Relaxed structures from a DFT study of these cases:
- an O vacancy with added NH near the interface of amorphous Al2O3 on amorphous InGaZnO4
- an O vacancy near the interface of amorphous Al2O3 on amorphous InGaZnO4

They can include metastable forms and reference structures, such as a clean host or a free molecule. Learned potentials proposed many of the starting structures, and made any amorphous part.

A periodic cell (Al52Ga20HIn20NO157Zn20, charge +3, net moment 1 μB), relaxed in r2SCAN:
271
Lattice="11 0 0 0 11 0 0 0 25.6374" pbc="T T T"
O 7.588 9.469 0.22
Ga 8.323 3.698 0.306
O 0.302 9.902 0.269
In 2.561 3.901 0.481
O 5.68 7.171 0.638
Zn 6.976 0.235 0.71
Zn 3.567 0.493 0.695
Ga 5.787 5.299 0.997
O 8.992 5.294 1.05
In 3.579 7.488 1.105
In 9.421 9.085 1.06
O 5.878 3.205 1.153
In 10.96 6.128 1.182
O 1.41 7.695 1.16
O 3.909 5.275 1.429
O 3.065 2.17 1.62
O 9.082 2.635 1.631
O 3.352 9.762 1.609
Zn 10.98 2.882 1.66
O 0.42 0.961 1.765
Zn 1.469 9.621 1.885
O 0.946 4.455 2.179
O 5.818 0.262 2.357
O 8.777 10.606 2.448
O 9.601 7.532 2.524
Ga 5.804 2.098 2.551
O 6.386 5.526 2.821
Zn 8.435 5.783 2.895
Ga 10.349 0.3 3.093
O 4.258 7.602 3.113
Zn 4.526 4.719 3.307
Ga 2.786 1.988 3.413
Zn 8.831 2.867 3.536
O 0.368 9.714 3.515
In 4.28 9.826 3.503
O 0.954 6.7 3.71
O 7.132 2.075 3.832
O 4.538 2.728 3.796
Ga 1.219 4.857 4.001
Ga 10.65 7.98 3.991
O 2.916 0.336 4.144
In 7.346 10.868 4.112
O 9.412 4.568 4.19
Zn 2.76 7.131 4.257
In 6.027 7.203 4.282
O 1.6 2.988 4.365
O 6.036 9.279 4.424
O 10.088 1.466 4.494
O 3.124 5.202 4.541
O 7.949 6.895 5.015
Zn 1.6 10.186 5.031
O 2.959 8.821 5.121
Ga 5.627 2.369 5.384
O 6.252 4.149 5.354
O 8.745 10.058 5.471
Zn 0.177 2.896 5.713
H 5.591 4.784 5.673
O 10.623 8.122 5.799
O 6.447 0.821 5.862
O 0.811 4.916 5.934
In 8.459 5.038 5.947
O 5.085 6.734 6.17
In 2.798 4.109 6.381
In 9.768 0.538 6.464
O 4.125 2.38 6.539
In 8.634 8.255 6.606
O 0.838 10.78 6.719
Zn 0.314 6.569 6.774
In 3.907 8.286 6.906
Zn 2.739 0.969 7.092
O 9.768 2.626 7.058
O 1.532 2.591 7.241
O 4.118 10.4 7.287
O 9.426 6.344 7.482
N 7.368 4.486 7.649
O 1.763 7.714 7.602
In 6.322 10.83 7.64
Zn 5.7 5.607 7.662
O 7.017 8.812 7.824
Ga 0.837 9.328 7.89
O 4.046 4.558 8.005
O 8.394 0.443 8.082
In 8.042 2.586 8.448
Ga 4.406 2.758 8.528
O 6.04 1.881 8.62
O 10.136 9.105 8.622
In 0.209 3.09 8.818
O 4.219 8.315 9.017
O 3.327 1.209 9.097
Zn 8.522 5.57 9.074
Ga 3.863 10.234 9.185
O 1.97 9.795 9.348
O 6.032 6.142 9.507
O 10.933 1.164 9.559
Zn 2.319 7.638 9.562
O 9.358 3.859 9.656
In 6.323 8.233 9.728
O 5.67 10.403 9.798
In 9.349 10.932 9.905
Zn 1.642 0.564 10.086
O 1.604 3.932 10.118
Ga 10.042 7.952 10.136
O 8.378 7.129 10.264
O 4.521 3.441 10.386
O 0.555 6.984 10.367
Zn 6.069 1.263 10.527
O 8.03 1.484 10.527
Ga 4.757 5.277 10.508
O 3.254 6.431 10.78
Ga 2.876 3.015 11.204
O 9.796 9.436 11.286
In 1.37 5.468 11.602
O 2.226 1.387 11.697
In 9.017 2.86 11.691
O 3.397 9.35 11.851
Zn 7.564 6.337 11.993
Ga 4.252 7.535 12.02
O 5.916 8.507 11.969
O 5.207 1.235 12.223
O 5.446 5.947 12.155
O 10.869 3.426 12.368
O 8.14 4.591 12.427
Zn 4.982 10.35 12.416
O 2.85 4.245 12.559
O 10.191 1.194 12.762
Ga 1.035 1.248 13.064
Ga 9.805 8.949 13.061
O 8.315 7.784 13.225
Ga 2.275 9.092 13.32
O 0.54 8.233 13.362
Zn 4.354 4.882 13.511
O 0.454 5.538 13.512
O 3.221 7.316 13.501
Ga 5.933 2.023 13.675
O 7.797 2.178 13.667
Ga 6.704 8.463 13.786
O 1.51 10.71 13.921
O 5.888 3.821 14.045
Al 0.062 3.936 14.149
Al 7.745 4.068 14.07
O 6.246 10.211 14.074
O 1.052 2.485 14.364
O 9.525 9.997 14.529
Al 0.62 6.912 14.561
In 9.31 1.13 14.805
O 9.414 3.724 14.88
O 7.492 5.581 15.056
O 3.119 9.217 15.097
O 5.768 7.618 15.234
Al 3.626 7.499 15.323
O 5.341 1.465 15.374
O 4.145 5.709 15.377
O 10.208 7.229 15.548
O 1.946 6.729 15.666
Al 1.961 10.421 15.665
Al 6.192 10.944 15.682
O 3.097 3.409 15.85
Al 5.853 5.727 15.847
O 0.666 4.271 16.02
Al 9.857 8.988 15.961
Al 1.447 2.511 16.107
Al 2.461 5.046 16.088
Al 8.658 6.504 16.061
O 7.843 0.338 16.215
O 2.276 0.983 16.316
Al 4.635 2.78 16.413
O 8.233 8.28 16.353
O 0.462 9.664 16.383
O 10.562 1.876 16.508
Al 9.821 3.569 16.701
O 5.769 4.131 16.796
O 5.551 9.757 16.812
Al 6.565 8.251 16.942
O 8.973 5.166 17.218
O 8.101 2.82 17.27
O 3.942 7.662 17.277
O 6.707 6.42 17.377
Al 7.307 4.341 17.632
O 2.732 10.143 17.706
Al 7.92 1.154 17.788
O 4.324 1.938 17.918
O 2.478 5.223 17.858
Al 4.203 9.303 17.851
Al 2.664 1.05 18.144
O 1.563 2.583 18.06
Al 0.981 9.583 18.095
Al 2.743 6.879 18.334
O 10.355 3.528 18.515
Al 10.905 1.78 18.635
O 1.365 7.927 18.559
O 10.214 9.093 18.633
O 6.51 0.537 18.657
Al 1.176 4.279 18.692
O 6.794 8.518 18.728
O 0.892 0.206 18.845
O 9.341 0.815 18.775
O 0.154 5.726 19.071
Al 7.232 6.804 19.168
Al 10.704 7.437 19.245
O 7.498 4.75 19.346
Al 9.459 5.019 19.274
O 8.979 6.828 19.401
Al 5.142 1.532 19.458
O 4.574 9.345 19.642
Al 9.49 10.312 19.69
Al 6.408 9.978 19.8
O 3.359 0.914 19.882
O 3.488 6.743 19.928
O 1.934 4.191 20.356
O 5.968 6.395 20.354
O 0.456 1.919 20.457
O 5.994 2.811 20.459
O 8.007 10.193 20.55
Al 0.993 0.205 20.727
Al 6.159 4.627 20.782
Al 4.863 7.77 20.753
O 5.577 0.359 20.882
O 2.12 9.781 20.87
Al 3.806 10.525 20.939
O 9.748 4.623 21
Al 2.98 5.459 20.998
O 0.15 7.492 21.044
O 10.487 10.325 21.106
Al 1.35 2.957 21.501
O 6.208 8.78 21.481
O 4.379 4.586 21.645
Al 6.586 1.643 21.821
Al 1.755 8.274 21.843
Al 0.013 5.653 21.865
O 1.742 6.333 22.003
O 3.622 8.172 22.046
O 8.255 2.284 22.246
Al 7.607 9.601 22.165
O 7.18 4.83 22.299
Al 8.803 4.082 22.401
O 1.017 0.489 22.541
O 2.739 2.429 22.517
O 0.546 4.003 22.658
O 3.89 10.905 22.766
Al 4.165 3.377 22.93
Al 10.629 10.248 22.902
O 7.003 0.087 23.038
O 9.091 9.055 22.996
O 5.622 2.391 23.137
O 9.806 5.94 23.122
Al 2.497 0.833 23.326
O 0.812 8.879 23.302
O 5.034 6.391 23.63
Al 6.604 5.751 23.701
Al 4.176 7.87 23.674
Al 9.29 7.452 23.799
Al 5.363 10.804 23.765
Al 8.69 1.647 23.869
O 10.013 0.499 24.203
O 9.333 3.493 24.165
O 7.586 7.161 24.203
Al 0.107 3.925 24.34
O 5.364 9.101 24.27
O 4.082 3.495 24.698
O 2.833 7.976 24.778
O 2.164 0.51 24.982
Al 5.718 2.609 25.024
Al 1.061 8.385 25.048
O 6.741 4.596 25.079
O 5.205 0.791 25.244
O 7.519 1.93 25.187
O 1.02 5.143 25.215
O 10.294 7.66 25.247
Al 6.571 8.216 25.215
O 0.594 2.568 25.355
Al 0.466 0.733 25.533

A periodic cell (Al52Ga20HIn20NO157Zn20, charge +3, net moment 1 μB), relaxed in r2SCAN:
271
Lattice="11 0 0 0 11 0 0 0 25.6374" pbc="T T T"
O 7.572 9.455 0.247
O 0.303 9.91 0.227
Ga 8.292 3.662 0.319
In 2.579 3.927 0.511
Zn 6.92 0.235 0.583
Zn 3.551 0.553 0.672
O 5.732 7.17 0.68
O 9.026 5.237 1.036
In 9.441 9.053 0.972
Ga 5.718 5.283 1.06
In 10.981 6.12 1.114
In 3.615 7.494 1.07
O 1.426 7.703 1.13
O 5.927 3.186 1.23
O 3.87 5.35 1.391
Zn 10.91 2.904 1.631
O 3.356 9.858 1.646
O 0.442 0.991 1.728
O 3.152 2.198 1.701
O 9.007 2.599 1.716
Zn 1.484 9.621 1.801
O 0.926 4.448 2.172
O 5.9 0.262 2.345
O 9.648 7.499 2.473
O 8.89 10.504 2.473
Ga 5.8 2.086 2.635
Zn 8.46 5.754 2.835
O 6.422 5.559 2.871
Ga 10.428 0.311 3.054
O 4.355 7.734 3.09
Ga 2.855 2.048 3.485
O 0.422 9.719 3.465
In 4.224 9.902 3.543
Zn 8.784 2.791 3.617
O 1.06 6.714 3.701
Zn 4.933 4.734 3.858
Ga 10.738 7.965 3.892
In 7.418 10.787 3.916
O 4.626 2.724 3.953
Ga 1.315 4.869 3.951
O 7.077 1.939 4.063
O 9.318 4.529 4.198
Zn 2.891 7.117 4.213
O 2.948 0.438 4.34
In 6.067 7.368 4.28
O 1.614 3.012 4.393
O 10.09 1.403 4.501
O 3.19 5.192 4.546
O 5.964 9.488 4.617
O 7.973 7.01 4.976
Zn 1.561 10.185 5.005
O 2.915 8.836 5.069
O 6.177 4.379 5.547
Ga 5.777 2.542 5.581
Zn 0.165 2.97 5.716
O 10.634 8.204 5.698
O 8.389 10.205 5.713
O 0.824 4.954 5.878
In 8.363 5.131 5.89
O 5.005 6.852 6.049
In 2.775 4.146 6.393
In 9.779 0.568 6.489
In 8.748 8.236 6.616
O 6.786 1.542 6.72
O 4.179 2.461 6.65
Zn 0.351 6.617 6.696
O 0.821 10.807 6.687
Zn 2.805 0.993 6.929
In 3.857 8.323 6.867
O 9.761 2.663 7.042
O 4.286 10.422 7.113
O 1.544 2.615 7.255
Zn 5.619 5.46 7.261
In 6.591 10.578 7.295
O 9.481 6.294 7.4
O 1.766 7.758 7.55
N 7.386 4.458 7.688
O 7.055 8.606 7.728
Ga 0.844 9.375 7.872
O 3.955 4.648 8.068
O 8.537 0.334 8.195
In 7.985 2.425 8.366
Ga 4.25 2.803 8.614
O 10.151 9.048 8.563
In 0.176 3.081 8.832
O 3.388 1.151 9
Zn 8.562 5.51 9.021
O 4.268 8.37 8.977
Ga 4.023 10.299 9.003
O 5.997 6.048 9.154
O 2.064 9.825 9.245
O 6.026 2.428 9.272
O 0.065 1.124 9.522
Zn 2.279 7.772 9.541
O 5.861 10.421 9.498
O 9.265 3.762 9.61
In 6.348 8.161 9.645
H 5.965 3.066 10.004
In 9.491 10.946 10.016
Zn 1.785 0.551 10.094
Ga 9.983 7.935 10.091
O 1.434 4.04 10.178
Ga 4.587 5.375 10.183
O 8.329 7.075 10.184
O 0.523 7.038 10.312
O 4.215 3.576 10.421
O 8.088 1.375 10.588
Zn 6.24 0.878 10.685
O 3.183 6.531 10.696
Ga 2.649 3.152 11.333
O 9.799 9.365 11.29
In 1.306 5.641 11.644
O 2.208 1.434 11.714
In 8.985 2.832 11.706
O 5.43 5.969 11.859
Ga 4.258 7.582 11.925
O 5.902 8.562 11.876
O 3.337 9.371 11.857
Zn 7.505 6.309 11.957
O 5.191 1.195 12.224
O 10.86 3.336 12.35
O 8.144 4.59 12.391
Zn 4.818 10.358 12.604
O 10.158 1.109 12.734
O 2.704 4.392 12.661
Ga 0.993 1.182 13.067
Ga 9.79 8.899 13.081
O 8.269 7.769 13.156
Ga 2.236 9.025 13.333
Zn 4.367 4.982 13.377
O 3.287 7.278 13.434
O 0.522 8.154 13.353
O 0.274 5.533 13.482
O 7.763 2.173 13.637
Ga 5.897 2.055 13.658
Ga 6.682 8.46 13.754
O 5.867 3.869 13.923
O 1.498 10.659 13.916
Al 7.742 4.075 14.04
Al 0.044 3.901 14.133
O 6.194 10.197 14.068
O 1.042 2.447 14.334
O 9.509 9.953 14.534
Al 0.534 6.849 14.595
In 9.284 1.101 14.793
O 9.389 3.671 14.85
O 7.479 5.584 15.008
O 3.112 9.175 15.059
O 5.736 7.607 15.181
O 5.326 1.473 15.35
O 4.149 5.678 15.331
Al 3.638 7.462 15.291
O 1.946 6.688 15.576
O 10.156 7.21 15.592
Al 1.968 10.384 15.681
Al 6.16 10.941 15.68
O 3.083 3.379 15.826
Al 5.847 5.692 15.813
O 0.658 4.254 15.957
Al 2.463 5.019 16.047
Al 9.83 8.975 16.011
Al 1.431 2.487 16.085
Al 8.586 6.497 16.108
O 7.816 0.306 16.194
O 2.275 0.966 16.292
O 8.179 8.294 16.323
Al 4.601 2.757 16.422
O 0.459 9.635 16.365
O 10.547 1.846 16.462
Al 9.787 3.521 16.684
O 5.768 4.097 16.749
O 5.504 9.743 16.783
Al 6.521 8.244 16.921
O 8.074 2.758 17.247
O 8.92 5.099 17.178
O 6.708 6.413 17.316
O 3.929 7.626 17.258
Al 7.286 4.268 17.632
O 2.716 10.117 17.652
Al 7.901 1.104 17.783
O 2.486 5.2 17.813
Al 4.177 9.268 17.846
O 4.306 1.917 17.924
O 1.545 2.572 18.033
Al 2.639 1.026 18.137
Al 0.968 9.554 18.086
Al 2.733 6.843 18.344
O 10.326 3.489 18.486
O 1.375 7.916 18.55
O 6.481 0.501 18.64
Al 10.894 1.764 18.642
O 10.199 9.076 18.586
O 9.334 0.78 18.749
Al 1.167 4.282 18.665
O 6.74 8.491 18.702
O 0.892 0.192 18.817
O 0.126 5.719 18.908
Al 7.21 6.778 19.138
Al 9.461 5.025 19.212
O 7.463 4.726 19.324
O 8.947 6.813 19.295
Al 10.7 7.416 19.278
Al 5.117 1.494 19.473
O 4.547 9.319 19.626
Al 9.479 10.278 19.669
Al 6.38 9.951 19.795
O 3.341 0.86 19.875
O 3.469 6.707 19.941
O 1.909 4.215 20.346
O 5.958 6.376 20.339
O 0.465 1.904 20.435
O 5.983 2.79 20.453
O 7.991 10.157 20.516
Al 0.983 0.185 20.713
Al 4.849 7.744 20.736
Al 6.158 4.612 20.789
O 2.068 9.736 20.844
O 5.569 0.336 20.883
O 9.768 4.692 20.94
Al 3.757 10.449 20.943
O 0.1 7.458 21.011
Al 2.963 5.456 21.072
O 10.449 10.366 21.091
Al 1.317 2.974 21.48
O 6.2 8.763 21.465
O 4.397 4.576 21.666
Al 6.597 1.65 21.813
Al 0.064 5.756 21.805
Al 1.667 8.151 21.764
O 3.62 8.213 22.005
Al 7.596 9.598 22.142
O 8.268 2.322 22.234
O 1.829 6.262 22.155
O 7.197 4.838 22.304
Al 8.877 4.163 22.384
O 1.011 0.466 22.534
O 2.713 2.449 22.512
O 0.443 3.95 22.63
O 3.87 10.906 22.76
Al 4.155 3.366 22.938
Al 10.623 10.227 22.869
O 7.004 0.093 23.019
O 9.068 9.056 23.001
O 5.619 2.384 23.142
O 9.812 5.895 23.107
Al 2.484 0.845 23.302
O 0.79 8.85 23.27
Al 4.169 7.905 23.628
Al 6.598 5.732 23.716
O 5.051 6.436 23.663
Al 9.3 7.431 23.743
Al 5.355 10.82 23.729
Al 8.712 1.693 23.843
O 10.01 0.514 24.193
O 9.315 3.504 24.206
O 7.612 7.127 24.217
Al 0.097 3.943 24.32
O 5.384 9.117 24.254
O 4.077 3.465 24.72
O 2.868 8.062 24.782
O 2.16 0.563 24.972
Al 5.729 2.642 25.029
Al 1.082 8.386 24.991
O 6.683 4.563 25.107
O 5.202 0.801 25.232
O 7.522 1.928 25.177
O 1.043 5.139 25.196
O 10.309 7.639 25.206
Al 6.57 8.193 25.192
O 0.565 2.594 25.37
Al 0.45 0.756 25.485

A periodic cell (Al52Ga20HIn20NO157Zn20, charge +3, net moment 1 μB), relaxed in r2SCAN:
271
Lattice="11 0 0 0 11 0 0 0 25.6374" pbc="T T T"
Ga 8.268 3.72 0.091
O 7.57 9.46 0.208
O 0.273 9.901 0.225
In 2.603 3.974 0.466
Zn 6.838 0.15 0.736
Zn 3.502 0.562 0.662
O 5.748 7.182 0.691
In 9.408 9.092 1.033
Ga 5.696 5.295 1.08
In 3.605 7.533 1.061
O 1.414 7.724 1.131
O 5.813 3.227 1.16
O 8.986 5.204 1.168
In 0.004 6.151 1.19
O 3.847 5.399 1.321
O 3.022 2.224 1.641
Zn 0.076 2.886 1.589
O 9.112 3.006 1.634
O 3.332 9.842 1.588
O 0.27 0.974 1.683
Zn 1.459 9.64 1.822
O 0.91 4.479 2.21
O 5.784 0.315 2.396
O 8.739 10.625 2.437
O 9.618 7.51 2.523
Ga 5.797 2.151 2.581
O 6.391 5.543 2.901
Zn 8.433 5.83 3.022
Ga 10.323 0.289 3.084
O 4.287 7.724 3.071
Ga 2.837 2.053 3.443
O 0.361 9.73 3.469
In 4.233 9.905 3.491
Zn 8.861 2.902 3.579
O 1.041 6.727 3.71
O 7.164 2.129 3.819
O 4.598 2.719 3.909
Zn 4.967 4.721 3.989
Ga 1.322 4.884 3.984
Ga 10.715 7.981 3.96
In 7.349 10.941 4.131
O 2.874 0.391 4.157
In 6.034 7.379 4.231
O 9.304 4.584 4.327
Zn 2.879 7.126 4.262
O 1.629 3.013 4.4
O 10.086 1.491 4.463
O 5.988 9.425 4.482
O 3.185 5.189 4.575
O 7.89 6.927 5.039
Zn 1.555 10.223 5.011
O 2.899 8.864 5.086
O 8.767 10.072 5.443
Ga 5.677 2.419 5.536
Zn 0.074 2.969 5.678
O 6.114 4.254 5.685
O 10.615 8.114 5.764
O 6.593 0.912 5.946
O 0.81 4.896 5.895
In 8.233 5.06 6.017
O 4.939 6.903 5.997
In 2.728 3.975 6.34
In 9.749 0.547 6.472
O 4.108 2.3 6.595
In 8.662 8.274 6.603
Zn 0.318 6.548 6.699
O 0.793 10.738 6.725
In 3.808 8.354 6.898
Zn 2.698 0.892 7.109
O 9.71 2.599 7.063
O 1.46 2.479 7.181
Zn 5.314 5.482 7.205
O 4.111 10.408 7.315
O 9.454 6.295 7.417
O 1.722 7.697 7.586
In 6.317 10.804 7.652
O 7.013 8.787 7.772
N 7.523 4.417 7.936
Ga 0.781 9.299 7.903
O 3.866 4.474 8.036
O 8.413 0.358 8.13
O 6.039 1.859 8.635
In 8.099 2.46 8.566
Ga 4.358 2.672 8.552
H 6.915 5.016 8.564
O 10.089 9.028 8.638
In 0.287 2.954 8.837
O 4.185 8.293 9.011
O 3.286 1.138 9.134
Zn 9.036 5.478 9.12
O 5.825 6.055 9.097
Ga 3.858 10.188 9.237
O 1.933 9.718 9.357
Zn 2.237 7.58 9.54
O 10.941 1.04 9.565
In 6.298 8.09 9.612
O 9.505 3.728 9.72
O 5.685 10.354 9.778
In 9.341 10.849 9.965
O 1.627 3.845 10.135
Zn 1.639 0.453 10.171
O 8.335 6.998 10.195
Ga 9.985 7.905 10.178
Ga 4.645 5.257 10.275
O 0.441 6.833 10.31
O 4.511 3.399 10.359
Zn 6.059 1.213 10.523
O 8.034 1.43 10.566
O 3.185 6.402 10.739
Ga 2.903 2.972 11.239
O 9.771 9.352 11.333
In 1.306 5.391 11.631
O 2.18 1.374 11.723
In 9.086 2.691 11.817
O 3.42 9.35 11.789
O 5.474 5.903 11.897
Ga 4.268 7.51 11.926
O 5.944 8.457 11.918
Zn 7.555 6.277 11.961
O 5.213 1.21 12.217
O 10.804 3.75 12.348
O 8.253 4.555 12.407
Zn 5.032 10.306 12.397
O 2.865 4.235 12.555
O 10.165 1.055 12.766
Ga 0.988 1.185 13.09
Ga 9.826 8.92 13.145
O 8.333 7.732 13.203
Ga 2.335 9.082 13.302
Zn 4.404 4.92 13.409
O 0.585 8.251 13.381
O 3.315 7.315 13.457
Ga 5.954 2.034 13.645
O 0.542 5.62 13.603
O 7.83 2.17 13.691
Ga 6.731 8.426 13.765
O 5.94 3.847 13.92
O 1.575 10.695 13.92
O 6.283 10.183 14.033
Al 7.788 4.078 14.067
Al 0.079 4.032 14.208
O 1.019 2.534 14.278
Al 0.662 6.988 14.645
O 9.532 9.913 14.64
In 9.33 1.031 14.807
O 9.427 3.785 14.882
O 7.496 5.598 15.02
O 3.198 9.217 15.055
O 5.767 7.609 15.206
O 5.353 1.459 15.33
O 4.179 5.687 15.315
Al 3.706 7.499 15.295
O 10.243 7.226 15.635
Al 6.195 10.924 15.641
O 2.027 6.764 15.681
Al 2.033 10.404 15.662
O 3.107 3.398 15.803
Al 5.868 5.708 15.83
O 0.71 4.279 16.01
Al 1.447 2.519 16.057
Al 2.511 5.051 16.06
Al 8.671 6.486 16.062
Al 9.879 8.964 16.149
O 7.828 0.317 16.206
O 2.281 0.996 16.274
O 0.547 9.634 16.347
O 10.56 1.871 16.433
Al 4.626 2.754 16.388
O 8.213 8.238 16.356
Al 9.775 3.527 16.701
O 5.782 4.094 16.731
O 5.561 9.751 16.779
Al 6.547 8.226 16.933
O 8.93 5.124 17.198
O 8.076 2.788 17.26
O 3.992 7.657 17.278
O 6.667 6.394 17.365
Al 7.284 4.312 17.635
O 2.775 10.158 17.652
Al 7.903 1.127 17.779
O 2.542 5.21 17.83
Al 4.233 9.301 17.845
O 4.323 1.927 17.898
O 1.56 2.579 18.03
Al 2.664 1.051 18.119
Al 1.036 9.574 18.059
Al 2.771 6.869 18.328
O 10.335 3.49 18.487
O 1.403 7.939 18.544
O 10.191 9.078 18.453
Al 10.914 1.773 18.641
Al 1.188 4.298 18.634
O 6.494 0.52 18.657
O 9.349 0.783 18.726
O 6.768 8.508 18.714
O 0.908 0.195 18.808
O 0.136 5.726 18.871
Al 7.23 6.792 19.145
Al 9.474 5.034 19.217
Al 10.724 7.42 19.238
O 7.473 4.747 19.335
O 8.969 6.83 19.316
Al 5.122 1.507 19.449
O 4.58 9.354 19.634
Al 9.493 10.261 19.613
Al 6.404 9.972 19.798
O 3.384 0.871 19.863
O 3.491 6.733 19.939
O 1.91 4.233 20.327
O 0.47 1.901 20.435
O 5.967 2.833 20.41
O 5.98 6.412 20.36
O 8.021 10.159 20.507
Al 0.983 0.183 20.703
Al 4.861 7.77 20.739
Al 6.161 4.649 20.773
O 2.085 9.754 20.835
O 5.619 0.373 20.914
O 9.779 4.676 20.942
Al 3.767 10.46 20.948
O 0.14 7.473 20.96
O 10.47 10.318 21.037
Al 2.97 5.471 21.053
Al 1.311 2.999 21.462
O 6.205 8.801 21.48
Al 6.574 1.734 21.741
O 4.399 4.58 21.65
Al 1.68 8.156 21.749
Al 0.077 5.782 21.792
O 3.63 8.252 21.996
O 1.85 6.282 22.143
Al 7.628 9.582 22.125
O 8.239 2.295 22.248
O 7.193 4.827 22.29
Al 8.875 4.14 22.386
O 0.992 0.437 22.525
O 2.702 2.428 22.474
O 0.481 3.989 22.625
Al 10.625 10.19 22.831
O 3.879 10.924 22.761
Al 4.143 3.347 22.896
O 9.084 9.047 22.973
O 7.105 0.089 23.102
O 5.604 2.345 23.122
O 9.844 5.982 23.058
Al 2.462 0.837 23.293
O 0.774 8.82 23.266
O 5.056 6.472 23.635
Al 4.156 7.929 23.623
Al 6.594 5.757 23.679
Al 5.367 10.839 23.732
Al 8.451 1.335 23.756
Al 9.312 7.452 23.76
O 9.944 0.439 24.143
O 9.304 3.691 24.164
O 7.614 7.136 24.202
O 5.38 9.135 24.246
Al 0.083 3.952 24.304
O 4.061 3.459 24.666
O 2.848 8.062 24.767
O 2.115 0.545 24.956
Al 5.689 2.621 25.024
Al 1.059 8.385 25.003
O 6.677 4.612 25.082
O 5.199 0.796 25.245
O 7.519 1.943 25.183
O 1.003 5.128 25.238
Al 6.564 8.19 25.177
O 0.505 2.558 25.298
O 10.266 7.63 25.263
Al 0.381 0.732 25.437
